Relaxed structures: In0.4375Ga0.5625P/GaAs0.75P0.25 on GaAs(001)

Each layer is strained to the substrate's lattice, and an alloy is one quasirandom cell.

A superlattice of the two layers (As18Ga38In10P30), relaxed in r2SCAN:
96
Lattice="7.9917 0 0 0 7.9917 0 0 0 33.4659" pbc="T T T"
Ga 4.01 4.057 0.711
Ga 4.025 7.93 0.737
In 7.972 4.017 0.775
In 7.962 7.97 0.759
P 2.119 4.093 2.111
P 2.101 7.894 2.125
P 5.866 4.003 2.182
P 5.89 7.987 2.217
In 2.057 2.009 3.541
Ga 5.923 2.018 3.522
Ga 2.054 5.981 3.511
Ga 5.94 5.978 3.518
P 7.99 5.91 4.76
P 7.874 2.095 4.86
P 4 5.995 4.9
P 4.108 1.994 5.018
Ga 7.947 4.037 6.223
Ga 4.024 4.031 6.256
Ga 4.035 7.953 6.267
In 7.954 7.965 6.252
P 1.998 3.998 7.498
P 2.108 0.004 7.595
P 5.976 4.105 7.618
P 5.883 7.889 7.714
In 2.07 2.028 9.089
In 5.938 2.025 9.093
In 2.058 5.969 9.084
Ga 5.939 5.975 9.083
P 7.885 5.991 10.389
P 0.009 1.999 10.514
P 4.11 5.971 10.61
P 4.004 2.015 10.736
Ga 4.041 4.031 12.015
In 7.953 4.037 11.967
In 7.959 7.948 11.965
Ga 4.037 7.952 11.988
P 2.087 4.114 13.337
P 2.094 7.873 13.342
P 5.91 3.997 13.469
P 5.905 7.988 13.454
In 2.022 2.005 14.73
Ga 5.955 1.994 14.779
Ga 2.04 5.986 14.761
Ga 5.958 5.996 14.773
P 7.898 2.001 16.143
P 0 5.988 16.055
P 4 5.986 16.13
P 4.079 2.005 16.197
Ga 7.935 4.021 17.438
Ga 4.007 7.977 17.44
Ga 7.975 7.964 17.411
Ga 4.049 4.009 17.477
As 1.994 4.005 18.823
P 5.996 4.023 18.832
As 1.994 7.981 18.826
As 5.994 7.965 18.839
Ga 1.994 2 20.221
Ga 5.997 2.045 20.157
Ga 5.955 5.947 20.225
Ga 2.041 5.989 20.263
As 4.019 2.004 21.596
As 7.968 2.004 21.601
P 4.016 5.983 21.608
As 7.975 5.986 21.61
Ga 4.042 4.035 22.981
Ga 7.943 3.996 23.014
Ga 4.05 7.947 22.968
Ga 7.937 7.99 23.005
As 2 4.001 24.355
P 5.989 4.002 24.356
As 2.002 7.984 24.355
P 5.989 7.984 24.355
Ga 5.992 1.997 25.675
Ga 5.998 5.993 25.684
Ga 1.998 2.004 25.756
Ga 1.991 5.985 25.77
As 4.019 2.006 27.115
As 7.969 2.005 27.148
As 4.02 5.986 27.12
As 7.966 5.985 27.153
Ga 4.009 0.003 28.501
Ga 4.05 3.993 28.536
Ga 7.937 3.999 28.596
Ga 7.98 7.987 28.558
As 5.961 0.002 29.944
As 2.034 4.002 29.931
P 5.958 3.996 29.942
As 2.032 7.985 29.929
Ga 2.045 1.998 31.332
Ga 5.949 2.044 31.309
Ga 5.912 5.951 31.308
Ga 2.092 5.993 31.364
As 7.987 2.006 32.634
As 7.976 5.985 32.593
As 4.004 1.997 32.814
P 4.028 5.993 32.776
